Relaxed structures from a DFT study of these cases:
- a 2-atom Ag cluster on bare TiC(100)
- a single Ag adatom on bare TiC(100)
- a 3-atom Ag cluster on bare TiC(100)
- a 4-atom Ag cluster on bare TiC(100)
- a 5-atom Ag cluster on bare TiC(100)
- a 6-atom Ag cluster on bare TiC(100)

They can include metastable forms and reference structures, such as a clean host or a free molecule. Learned potentials proposed many of the starting structures, and made any amorphous part.

A slab (Ag5C52Ti52), relaxed in r2SCAN+rVV10 with the first 52 atoms held:
109
Lattice="11.0156 0 0 0 11.0156 0 0 0 25" pbc="T T F"
C 0 0 2
Ti 2.118 0.424 2
C 4.237 0.847 2
Ti 6.355 1.271 2
C 8.474 1.695 2
Ti 10.592 2.118 2
C 1.695 2.542 2
Ti 3.813 2.966 2
C 5.932 3.389 2
Ti 8.05 3.813 2
C 10.168 4.237 2
Ti 1.271 4.66 2
C 3.389 5.084 2
Ti 5.508 5.508 2
C 7.626 5.932 2
Ti 9.745 6.355 2
C 0.847 6.779 2
Ti 2.966 7.202 2
C 5.084 7.626 2
Ti 7.202 8.05 2
C 9.321 8.474 2
Ti 0.424 8.897 2
C 2.542 9.321 2
Ti 4.66 9.745 2
C 6.779 10.168 2
Ti 8.897 10.592 2
Ti 0 0 4.16
C 2.118 0.424 4.16
Ti 4.237 0.847 4.16
C 6.355 1.271 4.16
Ti 8.474 1.695 4.16
C 10.592 2.118 4.16
Ti 1.695 2.542 4.16
C 3.813 2.966 4.16
Ti 5.932 3.389 4.16
C 8.05 3.813 4.16
Ti 10.168 4.237 4.16
C 1.271 4.66 4.16
Ti 3.389 5.084 4.16
C 5.508 5.508 4.16
Ti 7.626 5.932 4.16
C 9.745 6.355 4.16
Ti 0.847 6.779 4.16
C 2.966 7.202 4.16
Ti 5.084 7.626 4.16
C 7.202 8.05 4.16
Ti 9.321 8.474 4.16
C 0.424 8.897 4.16
Ti 2.542 9.321 4.16
C 4.66 9.745 4.16
Ti 6.779 10.168 4.16
C 8.897 10.592 4.16
C -0.001 0.002 6.322
Ti 2.116 0.424 6.294
C 4.235 0.844 6.321
Ti 6.355 1.265 6.294
C 8.476 1.691 6.319
Ti 10.595 2.117 6.292
C 1.695 2.542 6.316
Ti 3.81 2.967 6.292
C 5.929 3.393 6.319
Ti 8.05 3.819 6.294
C 10.17 4.24 6.321
Ti 1.274 4.66 6.294
C 3.39 5.082 6.322
Ti 5.506 5.502 6.295
C 7.627 5.929 6.314
Ti 9.748 6.352 6.295
C 0.848 6.777 6.323
Ti 2.963 7.201 6.297
C 5.077 7.625 6.332
Ti 7.202 8.05 6.305
C 9.328 8.475 6.332
Ti 0.426 8.899 6.297
C 2.541 9.323 6.323
Ti 4.657 9.748 6.295
C 6.778 10.171 6.314
Ti 8.899 10.598 6.295
Ti 0.01 0.009 8.403
Ti 4.22 0.865 8.393
Ti 8.479 1.718 8.389
Ti 1.695 2.542 8.395
Ti 5.926 3.367 8.389
Ti 10.185 4.219 8.393
Ti 3.379 5.075 8.403
Ti 7.626 5.929 8.398
Ti 0.859 6.775 8.402
Ti 5.054 7.62 8.397
C 7.202 8.05 8.45
Ti 9.351 8.48 8.397
Ti 2.531 9.325 8.402
Ti 6.778 10.171 8.398
C 2.114 0.431 8.504
C 6.348 1.289 8.489
C 10.598 2.126 8.497
C 3.808 2.958 8.498
C 8.057 3.795 8.489
C 1.275 4.653 8.504
C 5.479 5.495 8.543
C 9.777 6.354 8.541
C 2.96 7.2 8.504
C 0.429 8.9 8.504
C 4.628 9.746 8.542
C 8.926 10.605 8.543
Ag 6.303 5.482 10.735
Ag 9.027 6.032 10.732
Ag 5.381 10.068 10.733
Ag 8.105 10.616 10.734
Ag 7.202 8.049 10.762

A slab (Ag5C52Ti52), relaxed in r2SCAN+rVV10 with the first 52 atoms held:
109
Lattice="11.0156 0 0 0 11.0156 0 0 0 25" pbc="T T F"
C 0 0 2
Ti 2.118 0.424 2
C 4.237 0.847 2
Ti 6.355 1.271 2
C 8.474 1.695 2
Ti 10.592 2.118 2
C 1.695 2.542 2
Ti 3.813 2.966 2
C 5.932 3.389 2
Ti 8.05 3.813 2
C 10.168 4.237 2
Ti 1.271 4.66 2
C 3.389 5.084 2
Ti 5.508 5.508 2
C 7.626 5.932 2
Ti 9.745 6.355 2
C 0.847 6.779 2
Ti 2.966 7.202 2
C 5.084 7.626 2
Ti 7.202 8.05 2
C 9.321 8.474 2
Ti 0.424 8.897 2
C 2.542 9.321 2
Ti 4.66 9.745 2
C 6.779 10.168 2
Ti 8.897 10.592 2
Ti 0 0 4.16
C 2.118 0.424 4.16
Ti 4.237 0.847 4.16
C 6.355 1.271 4.16
Ti 8.474 1.695 4.16
C 10.592 2.118 4.16
Ti 1.695 2.542 4.16
C 3.813 2.966 4.16
Ti 5.932 3.389 4.16
C 8.05 3.813 4.16
Ti 10.168 4.237 4.16
C 1.271 4.66 4.16
Ti 3.389 5.084 4.16
C 5.508 5.508 4.16
Ti 7.626 5.932 4.16
C 9.745 6.355 4.16
Ti 0.847 6.779 4.16
C 2.966 7.202 4.16
Ti 5.084 7.626 4.16
C 7.202 8.05 4.16
Ti 9.321 8.474 4.16
C 0.424 8.897 4.16
Ti 2.542 9.321 4.16
C 4.66 9.745 4.16
Ti 6.779 10.168 4.16
C 8.897 10.592 4.16
Ti 2.114 0.417 6.287
C 4.237 0.846 6.317
Ti 6.354 1.274 6.301
C 8.472 1.696 6.332
Ti 10.592 2.117 6.292
C 1.692 2.541 6.318
Ti 3.814 2.967 6.295
C 5.934 3.388 6.325
Ti 8.048 3.814 6.302
C 10.168 4.237 6.324
Ti 1.273 4.66 6.301
C 3.386 5.086 6.324
Ti 5.506 5.507 6.295
C 7.629 5.932 6.318
Ti 9.745 6.357 6.292
C 0.849 6.778 6.332
Ti 2.967 7.199 6.301
C 5.083 7.628 6.318
Ti 7.206 8.057 6.287
C 9.321 8.477 6.316
Ti 0.423 8.899 6.293
C 2.542 9.319 6.318
Ti 4.66 9.745 6.289
C 6.779 10.17 6.318
Ti 8.898 10.59 6.293
C 0 11.013 6.316
Ti 4.215 0.829 8.382
Ti 8.498 1.675 8.401
Ti 1.687 2.513 8.382
Ti 5.919 3.397 8.419
Ti 10.168 4.237 8.399
Ti 3.402 5.076 8.419
Ti 7.634 5.961 8.383
Ti 0.823 6.798 8.401
Ti 5.106 7.644 8.382
Ti 9.322 8.48 8.396
Ti 2.541 9.327 8.396
Ti 6.78 10.162 8.396
Ti -0.001 11.01 8.396
C 2.114 0.42 8.495
C 6.356 1.233 8.523
C 10.591 2.103 8.503
C 3.801 2.948 8.493
C 8.082 3.827 8.526
C 1.239 4.646 8.526
C 5.52 5.526 8.493
C 9.746 6.37 8.503
C 2.965 7.24 8.522
C 7.207 8.054 8.495
C 0.419 8.9 8.503
C 4.66 9.745 8.502
C 8.902 10.589 8.503
Ag 5.942 1.774 10.697
Ag 7.433 3.999 10.697
Ag 1.894 4.472 10.698
Ag 3.376 6.703 10.696
Ag 4.664 4.241 11.009

A slab (Ag5C52Ti52, net moment 0.9 μB), relaxed in r2SCAN+rVV10 with the first 52 atoms held:
109
Lattice="11.0156 0 0 0 11.0156 0 0 0 25" pbc="T T F"
C 0 0 2
Ti 2.118 0.424 2
C 4.237 0.847 2
Ti 6.355 1.271 2
C 8.474 1.695 2
Ti 10.592 2.118 2
C 1.695 2.542 2
Ti 3.813 2.966 2
C 5.932 3.389 2
Ti 8.05 3.813 2
C 10.168 4.237 2
Ti 1.271 4.66 2
C 3.389 5.084 2
Ti 5.508 5.508 2
C 7.626 5.932 2
Ti 9.745 6.355 2
C 0.847 6.779 2
Ti 2.966 7.202 2
C 5.084 7.626 2
Ti 7.202 8.05 2
C 9.321 8.474 2
Ti 0.424 8.897 2
C 2.542 9.321 2
Ti 4.66 9.745 2
C 6.779 10.168 2
Ti 8.897 10.592 2
Ti 0 0 4.16
C 2.118 0.424 4.16
Ti 4.237 0.847 4.16
C 6.355 1.271 4.16
Ti 8.474 1.695 4.16
C 10.592 2.118 4.16
Ti 1.695 2.542 4.16
C 3.813 2.966 4.16
Ti 5.932 3.389 4.16
C 8.05 3.813 4.16
Ti 10.168 4.237 4.16
C 1.271 4.66 4.16
Ti 3.389 5.084 4.16
C 5.508 5.508 4.16
Ti 7.626 5.932 4.16
C 9.745 6.355 4.16
Ti 0.847 6.779 4.16
C 2.966 7.202 4.16
Ti 5.084 7.626 4.16
C 7.202 8.05 4.16
Ti 9.321 8.474 4.16
C 0.424 8.897 4.16
Ti 2.542 9.321 4.16
C 4.66 9.745 4.16
Ti 6.779 10.168 4.16
C 8.897 10.592 4.16
C 0 0 6.33
Ti 2.121 0.421 6.29
C 4.236 0.847 6.324
Ti 6.344 1.269 6.293
C 8.474 1.695 6.342
Ti 10.603 2.12 6.293
C 1.695 2.542 6.324
Ti 3.81 2.968 6.29
C 5.931 3.389 6.33
Ti 8.048 3.824 6.293
C 10.168 4.237 6.33
Ti 1.277 4.665 6.291
C 3.388 5.085 6.318
Ti 5.503 5.514 6.291
C 7.626 5.932 6.324
Ti 9.747 6.358 6.29
C 0.848 6.78 6.318
Ti 2.966 7.202 6.293
C 5.083 7.625 6.318
Ti 7.2 8.047 6.29
C 9.321 8.473 6.324
Ti 0.429 8.891 6.292
C 2.544 9.32 6.318
Ti 4.654 9.739 6.291
C 6.779 10.168 6.33
Ti 8.899 10.581 6.293
Ti 4.215 0.84 8.394
Ti 8.474 1.695 8.369
Ti 1.717 2.549 8.394
Ti 5.896 3.415 8.395
Ti 10.194 4.273 8.395
Ti 3.385 5.092 8.396
Ti 7.619 5.954 8.394
Ti 0.855 6.783 8.396
Ti 5.076 7.622 8.396
Ti 9.328 8.451 8.394
Ti 2.546 9.313 8.396
Ti 6.753 10.133 8.396
Ti 0.036 10.99 8.395
C 2.125 0.417 8.504
C 6.324 1.264 8.508
C 10.623 2.124 8.508
C 3.807 2.972 8.504
C 8.044 3.844 8.507
C 1.277 4.67 8.504
C 5.498 5.513 8.504
C 9.751 6.361 8.504
C 2.966 7.202 8.503
C 7.196 8.043 8.504
C 0.433 8.891 8.504
C 4.655 9.735 8.504
C 8.904 10.561 8.508
Ag 6.525 1.306 10.673
Ag 10.423 2.087 10.673
Ag 8.083 3.644 10.673
Ag 8.864 10.765 10.673
Ag 8.473 1.697 12.568

A slab (Ag5C52Ti52), relaxed in RPBE with the first 52 atoms held:
109
Lattice="11.0156 0 0 0 11.0156 0 0 0 25" pbc="T T F"
C 0 0 2
Ti 2.118 0.424 2
C 4.237 0.847 2
Ti 6.355 1.271 2
C 8.474 1.695 2
Ti 10.592 2.118 2
C 1.695 2.542 2
Ti 3.813 2.966 2
C 5.932 3.389 2
Ti 8.05 3.813 2
C 10.168 4.237 2
Ti 1.271 4.66 2
C 3.389 5.084 2
Ti 5.508 5.508 2
C 7.626 5.932 2
Ti 9.745 6.355 2
C 0.847 6.779 2
Ti 2.966 7.202 2
C 5.084 7.626 2
Ti 7.202 8.05 2
C 9.321 8.474 2
Ti 0.424 8.897 2
C 2.542 9.321 2
Ti 4.66 9.745 2
C 6.779 10.168 2
Ti 8.897 10.592 2
Ti 0 0 4.16
C 2.118 0.424 4.16
Ti 4.237 0.847 4.16
C 6.355 1.271 4.16
Ti 8.474 1.695 4.16
C 10.592 2.118 4.16
Ti 1.695 2.542 4.16
C 3.813 2.966 4.16
Ti 5.932 3.389 4.16
C 8.05 3.813 4.16
Ti 10.168 4.237 4.16
C 1.271 4.66 4.16
Ti 3.389 5.084 4.16
C 5.508 5.508 4.16
Ti 7.626 5.932 4.16
C 9.745 6.355 4.16
Ti 0.847 6.779 4.16
C 2.966 7.202 4.16
Ti 5.084 7.626 4.16
C 7.202 8.05 4.16
Ti 9.321 8.474 4.16
C 0.424 8.897 4.16
Ti 2.542 9.321 4.16
C 4.66 9.745 4.16
Ti 6.779 10.168 4.16
C 8.897 10.592 4.16
C 11.014 0.002 6.349
Ti 2.116 0.423 6.317
C 4.236 0.843 6.349
Ti 6.356 1.263 6.321
C 8.475 1.691 6.347
Ti 10.595 2.117 6.315
C 1.695 2.542 6.342
Ti 3.81 2.967 6.315
C 5.93 3.393 6.347
Ti 8.05 3.822 6.321
C 10.169 4.241 6.349
Ti 1.273 4.661 6.317
C 3.391 5.082 6.349
Ti 5.509 5.503 6.32
Ti 9.745 6.352 6.321
Ti 2.964 7.202 6.322
Ti 7.202 8.05 6.339
Ti 0.425 8.898 6.322
Ti 4.66 9.748 6.32
Ti 8.896 10.596 6.32
C 7.627 5.931 6.354
C 0.847 6.777 6.35
C 5.08 7.625 6.364
C 9.325 8.475 6.364
C 2.542 9.322 6.35
C 6.778 10.169 6.354
Ti 4.22 0.864 8.443
Ti 8.48 1.716 8.438
Ti 1.695 2.542 8.444
Ti 5.925 3.368 8.438
Ti 10.185 4.22 8.443
Ti 0.01 0.009 8.452
Ti 3.379 5.075 8.452
Ti 7.627 5.928 8.48
Ti 0.859 6.775 8.452
Ti 5.055 7.62 8.454
C 7.202 8.05 8.536
Ti 9.35 8.479 8.454
Ti 2.531 9.324 8.452
Ti 6.778 10.172 8.48
C 2.113 0.432 8.573
C 6.348 1.292 8.556
C 10.599 2.126 8.565
C 3.806 2.958 8.565
C 8.057 3.792 8.555
C 1.276 4.652 8.573
C 5.479 5.495 8.623
C 9.777 6.353 8.622
C 2.959 7.2 8.573
C 0.431 8.9 8.573
C 4.627 9.747 8.621
C 8.927 10.605 8.623
Ag 6.277 5.415 10.903
Ag 9.072 5.977 10.9
Ag 7.202 8.05 10.925
Ag 5.333 10.125 10.9
Ag 8.127 10.684 10.9

A slab (Ag5C52Ti52), relaxed in PBEsol with the first 52 atoms held:
109
Lattice="11.0156 0 0 0 11.0156 0 0 0 25" pbc="T T F"
C 0 0 2
Ti 2.118 0.424 2
C 4.237 0.847 2
Ti 6.355 1.271 2
C 8.474 1.695 2
Ti 10.592 2.118 2
C 1.695 2.542 2
Ti 3.813 2.966 2
C 5.932 3.389 2
Ti 8.05 3.813 2
C 10.168 4.237 2
Ti 1.271 4.66 2
C 3.389 5.084 2
Ti 5.508 5.508 2
C 7.626 5.932 2
Ti 9.745 6.355 2
C 0.847 6.779 2
Ti 2.966 7.202 2
C 5.084 7.626 2
Ti 7.202 8.05 2
C 9.321 8.474 2
Ti 0.424 8.897 2
C 2.542 9.321 2
Ti 4.66 9.745 2
C 6.779 10.168 2
Ti 8.897 10.592 2
Ti 0 0 4.16
C 2.118 0.424 4.16
Ti 4.237 0.847 4.16
C 6.355 1.271 4.16
Ti 8.474 1.695 4.16
C 10.592 2.118 4.16
Ti 1.695 2.542 4.16
C 3.813 2.966 4.16
Ti 5.932 3.389 4.16
C 8.05 3.813 4.16
Ti 10.168 4.237 4.16
C 1.271 4.66 4.16
Ti 3.389 5.084 4.16
C 5.508 5.508 4.16
Ti 7.626 5.932 4.16
C 9.745 6.355 4.16
Ti 0.847 6.779 4.16
C 2.966 7.202 4.16
Ti 5.084 7.626 4.16
C 7.202 8.05 4.16
Ti 9.321 8.474 4.16
C 0.424 8.897 4.16
Ti 2.542 9.321 4.16
C 4.66 9.745 4.16
Ti 6.779 10.168 4.16
C 8.897 10.592 4.16
C 0 0.002 6.297
Ti 2.116 0.424 6.271
C 4.235 0.844 6.297
Ti 6.355 1.266 6.271
C 8.476 1.692 6.296
Ti 10.596 2.117 6.269
C 1.695 2.542 6.291
Ti 3.81 2.967 6.269
C 5.929 3.392 6.296
Ti 8.05 3.818 6.271
C 10.17 4.24 6.297
Ti 1.273 4.66 6.271
C 3.39 5.082 6.297
Ti 5.505 5.501 6.275
C 7.627 5.929 6.287
Ti 9.749 6.352 6.275
C 0.848 6.777 6.298
Ti 2.962 7.201 6.274
C 5.077 7.625 6.307
Ti 7.202 8.05 6.279
C 9.328 8.475 6.307
Ti 0.427 8.899 6.274
C 2.541 9.323 6.298
Ti 4.656 9.748 6.275
C 6.778 10.171 6.288
Ti 8.9 10.598 6.275
Ti 8.48 1.717 8.348
Ti 5.925 3.367 8.348
Ti 7.627 5.929 8.345
Ti 6.778 10.171 8.345
Ti 0.013 0.009 8.358
Ti 4.22 0.866 8.351
Ti 1.695 2.542 8.35
Ti 10.185 4.218 8.351
Ti 3.377 5.075 8.358
Ti 0.86 6.775 8.358
Ti 5.052 7.62 8.356
C 7.202 8.05 8.412
Ti 9.353 8.48 8.356
Ti 2.529 9.324 8.358
C 2.115 0.432 8.465
C 6.348 1.29 8.454
C 10.599 2.126 8.459
C 3.806 2.958 8.459
C 8.057 3.794 8.454
C 1.275 4.652 8.465
C 5.474 5.493 8.506
C 9.782 6.353 8.504
C 2.959 7.2 8.464
C 0.431 8.9 8.464
C 4.623 9.747 8.505
C 8.931 10.607 8.506
Ag 6.298 5.498 10.636
Ag 9.023 6.045 10.634
Ag 5.383 10.056 10.635
Ag 8.109 10.602 10.637
Ag 7.203 8.05 10.666

A slab (Ag5C52Ti52), relaxed in RPBE with the first 52 atoms held:
109
Lattice="11.0156 0 0 0 11.0156 0 0 0 25" pbc="T T F"
C 0 0 2
Ti 2.118 0.424 2
C 4.237 0.847 2
Ti 6.355 1.271 2
C 8.474 1.695 2
Ti 10.592 2.118 2
C 1.695 2.542 2
Ti 3.813 2.966 2
C 5.932 3.389 2
Ti 8.05 3.813 2
C 10.168 4.237 2
Ti 1.271 4.66 2
C 3.389 5.084 2
Ti 5.508 5.508 2
C 7.626 5.932 2
Ti 9.745 6.355 2
C 0.847 6.779 2
Ti 2.966 7.202 2
C 5.084 7.626 2
Ti 7.202 8.05 2
C 9.321 8.474 2
Ti 0.424 8.897 2
C 2.542 9.321 2
Ti 4.66 9.745 2
C 6.779 10.168 2
Ti 8.897 10.592 2
Ti 0 0 4.16
C 2.118 0.424 4.16
Ti 4.237 0.847 4.16
C 6.355 1.271 4.16
Ti 8.474 1.695 4.16
C 10.592 2.118 4.16
Ti 1.695 2.542 4.16
C 3.813 2.966 4.16
Ti 5.932 3.389 4.16
C 8.05 3.813 4.16
Ti 10.168 4.237 4.16
C 1.271 4.66 4.16
Ti 3.389 5.084 4.16
C 5.508 5.508 4.16
Ti 7.626 5.932 4.16
C 9.745 6.355 4.16
Ti 0.847 6.779 4.16
C 2.966 7.202 4.16
Ti 5.084 7.626 4.16
C 7.202 8.05 4.16
Ti 9.321 8.474 4.16
C 0.424 8.897 4.16
Ti 2.542 9.321 4.16
C 4.66 9.745 4.16
Ti 6.779 10.168 4.16
C 8.897 10.592 4.16
Ti 2.12 0.421 6.317
Ti 6.347 1.27 6.319
Ti 10.601 2.12 6.319
Ti 3.811 2.968 6.317
Ti 8.049 3.822 6.319
Ti 1.276 4.664 6.317
C 3.388 5.085 6.344
Ti 5.504 5.513 6.317
Ti 9.747 6.357 6.317
C 0.848 6.78 6.344
Ti 2.966 7.202 6.317
C 5.083 7.625 6.344
Ti 7.2 8.048 6.317
Ti 0.428 8.892 6.317
C 2.543 9.32 6.344
Ti 4.655 9.741 6.317
Ti 8.899 10.583 6.319
C -0.001 0.001 6.362
C 4.237 0.847 6.352
C 8.474 1.695 6.378
C 1.694 2.542 6.352
C 5.932 3.388 6.362
C 10.167 4.236 6.362
C 7.626 5.931 6.352
C 9.321 8.474 6.352
C 6.78 10.169 6.362
Ti 4.214 0.84 8.447
Ti 8.473 1.695 8.44
Ti 1.717 2.549 8.447
Ti 3.386 5.092 8.447
Ti 7.619 5.954 8.447
Ti 0.855 6.782 8.447
Ti 5.076 7.623 8.447
Ti 9.328 8.451 8.447
Ti 2.546 9.313 8.447
Ti 5.899 3.414 8.455
Ti 10.193 4.269 8.455
Ti 6.754 10.136 8.455
Ti 0.032 10.991 8.455
C 2.127 0.416 8.573
C 6.327 1.265 8.592
C 10.621 2.125 8.592
C 3.805 2.973 8.573
C 8.043 3.842 8.592
C 1.278 4.672 8.573
C 5.497 5.515 8.573
C 9.752 6.363 8.573
C 2.966 7.202 8.573
C 7.195 8.041 8.573
C 0.435 8.89 8.573
C 4.654 9.733 8.573
C 8.904 10.563 8.592
Ag 6.463 1.291 10.817
Ag 10.48 2.098 10.817
Ag 8.068 3.704 10.819
Ag 8.876 10.701 10.817
Ag 8.472 1.693 12.781

A slab (Ag5C52Ti52), relaxed in PBEsol with the first 52 atoms held:
109
Lattice="11.0156 0 0 0 11.0156 0 0 0 25" pbc="T T F"
C 0 0 2
Ti 2.118 0.424 2
C 4.237 0.847 2
Ti 6.355 1.271 2
C 8.474 1.695 2
Ti 10.592 2.118 2
C 1.695 2.542 2
Ti 3.813 2.966 2
C 5.932 3.389 2
Ti 8.05 3.813 2
C 10.168 4.237 2
Ti 1.271 4.66 2
C 3.389 5.084 2
Ti 5.508 5.508 2
C 7.626 5.932 2
Ti 9.745 6.355 2
C 0.847 6.779 2
Ti 2.966 7.202 2
C 5.084 7.626 2
Ti 7.202 8.05 2
C 9.321 8.474 2
Ti 0.424 8.897 2
C 2.542 9.321 2
Ti 4.66 9.745 2
C 6.779 10.168 2
Ti 8.897 10.592 2
Ti 0 0 4.16
C 2.118 0.424 4.16
Ti 4.237 0.847 4.16
C 6.355 1.271 4.16
Ti 8.474 1.695 4.16
C 10.592 2.118 4.16
Ti 1.695 2.542 4.16
C 3.813 2.966 4.16
Ti 5.932 3.389 4.16
C 8.05 3.813 4.16
Ti 10.168 4.237 4.16
C 1.271 4.66 4.16
Ti 3.389 5.084 4.16
C 5.508 5.508 4.16
Ti 7.626 5.932 4.16
C 9.745 6.355 4.16
Ti 0.847 6.779 4.16
C 2.966 7.202 4.16
Ti 5.084 7.626 4.16
C 7.202 8.05 4.16
Ti 9.321 8.474 4.16
C 0.424 8.897 4.16
Ti 2.542 9.321 4.16
C 4.66 9.745 4.16
Ti 6.779 10.168 4.16
C 8.897 10.592 4.16
C 0.001 0 6.305
Ti 2.121 0.421 6.269
C 4.236 0.847 6.297
Ti 6.344 1.269 6.273
C 8.474 1.695 6.314
Ti 10.603 2.12 6.273
C 1.696 2.543 6.297
Ti 3.811 2.968 6.269
C 5.931 3.39 6.305
Ti 8.048 3.824 6.273
C 10.169 4.238 6.305
Ti 1.277 4.665 6.27
C 3.388 5.086 6.291
Ti 5.503 5.514 6.27
C 7.626 5.932 6.297
Ti 9.747 6.358 6.269
C 0.849 6.78 6.291
Ti 2.966 7.202 6.27
C 5.083 7.625 6.291
Ti 7.2 8.047 6.269
C 9.321 8.473 6.297
Ti 0.428 8.891 6.27
C 2.544 9.319 6.291
Ti 4.654 9.74 6.27
C 6.778 10.167 6.305
Ti 8.899 10.581 6.273
Ti 8.474 1.695 8.328
Ti 3.386 5.092 8.35
Ti 0.856 6.783 8.35
Ti 5.076 7.622 8.35
Ti 2.546 9.313 8.35
Ti 4.214 0.84 8.352
Ti 1.717 2.549 8.352
Ti 5.896 3.415 8.355
Ti 10.194 4.272 8.355
Ti 7.619 5.954 8.351
Ti 9.328 8.451 8.352
Ti 6.753 10.133 8.355
Ti 0.035 10.99 8.355
C 2.126 0.416 8.467
C 6.321 1.263 8.463
C 10.627 2.126 8.463
C 3.805 2.973 8.467
C 8.042 3.848 8.463
C 1.278 4.671 8.466
C 5.497 5.515 8.466
C 9.752 6.363 8.467
C 2.966 7.202 8.465
C 7.195 8.042 8.467
C 0.435 8.89 8.466
C 4.654 9.733 8.466
C 8.905 10.557 8.463
Ag 6.537 1.307 10.589
Ag 10.411 2.085 10.59
Ag 8.085 3.631 10.588
Ag 8.863 10.776 10.589
Ag 8.473 1.696 12.476

A slab (Ag6C52Ti52), relaxed in r2SCAN+rVV10 with the first 52 atoms held:
110
Lattice="11.0156 0 0 0 11.0156 0 0 0 25" pbc="T T F"
C 0 0 2
Ti 2.118 0.424 2
C 4.237 0.847 2
Ti 6.355 1.271 2
C 8.474 1.695 2
Ti 10.592 2.118 2
C 1.695 2.542 2
Ti 3.813 2.966 2
C 5.932 3.389 2
Ti 8.05 3.813 2
C 10.168 4.237 2
Ti 1.271 4.66 2
C 3.389 5.084 2
Ti 5.508 5.508 2
C 7.626 5.932 2
Ti 9.745 6.355 2
C 0.847 6.779 2
Ti 2.966 7.202 2
C 5.084 7.626 2
Ti 7.202 8.05 2
C 9.321 8.474 2
Ti 0.424 8.897 2
C 2.542 9.321 2
Ti 4.66 9.745 2
C 6.779 10.168 2
Ti 8.897 10.592 2
Ti 0 0 4.16
C 2.118 0.424 4.16
Ti 4.237 0.847 4.16
C 6.355 1.271 4.16
Ti 8.474 1.695 4.16
C 10.592 2.118 4.16
Ti 1.695 2.542 4.16
C 3.813 2.966 4.16
Ti 5.932 3.389 4.16
C 8.05 3.813 4.16
Ti 10.168 4.237 4.16
C 1.271 4.66 4.16
Ti 3.389 5.084 4.16
C 5.508 5.508 4.16
Ti 7.626 5.932 4.16
C 9.745 6.355 4.16
Ti 0.847 6.779 4.16
C 2.966 7.202 4.16
Ti 5.084 7.626 4.16
C 7.202 8.05 4.16
Ti 9.321 8.474 4.16
C 0.424 8.897 4.16
Ti 2.542 9.321 4.16
C 4.66 9.745 4.16
Ti 6.779 10.168 4.16
C 8.897 10.592 4.16
C 0.001 0.002 6.329
Ti 2.118 0.424 6.29
C 4.236 0.845 6.329
Ti 6.354 1.271 6.305
C 8.476 1.697 6.341
Ti 10.594 2.119 6.298
C 1.695 2.542 6.321
Ti 3.806 2.969 6.287
C 5.93 3.39 6.325
Ti 8.051 3.814 6.294
C 10.171 4.239 6.324
Ti 1.275 4.663 6.289
C 3.387 5.082 6.316
Ti 5.502 5.506 6.284
C 7.626 5.932 6.317
Ti 9.75 6.357 6.285
C 0.85 6.781 6.316
Ti 2.961 7.2 6.289
C 5.081 7.624 6.324
Ti 7.202 8.049 6.294
C 9.322 8.473 6.325
Ti 0.431 8.894 6.287
C 2.542 9.321 6.321
Ti 4.659 9.744 6.298
C 6.777 10.166 6.341
Ti 8.899 10.592 6.305
Ti 4.207 0.865 8.395
Ti 8.48 1.711 8.418
Ti 1.704 2.549 8.394
Ti 5.897 3.412 8.387
Ti 10.198 4.272 8.385
Ti 3.381 5.085 8.395
Ti 7.626 5.931 8.38
Ti 0.856 6.778 8.395
Ti 5.054 7.591 8.385
Ti 9.355 8.451 8.388
Ti 2.533 9.314 8.395
Ti 6.772 10.152 8.418
Ti 0.03 10.998 8.395
C 2.118 0.423 8.505
C 6.328 1.29 8.508
C 10.632 2.135 8.52
C 3.808 2.971 8.502
C 8.05 3.858 8.492
C 1.276 4.669 8.5
C 5.492 5.505 8.5
C 9.76 6.357 8.5
C 2.961 7.194 8.5
C 7.203 8.005 8.491
C 0.429 8.892 8.502
C 4.621 9.728 8.52
C 8.924 10.573 8.508
Ag 6.588 1.254 10.738
Ag 10.133 1.916 10.704
Ag 8.01 3.574 10.676
Ag 7.243 8.288 10.675
Ag 5.12 9.946 10.703
Ag 8.66 10.611 10.739
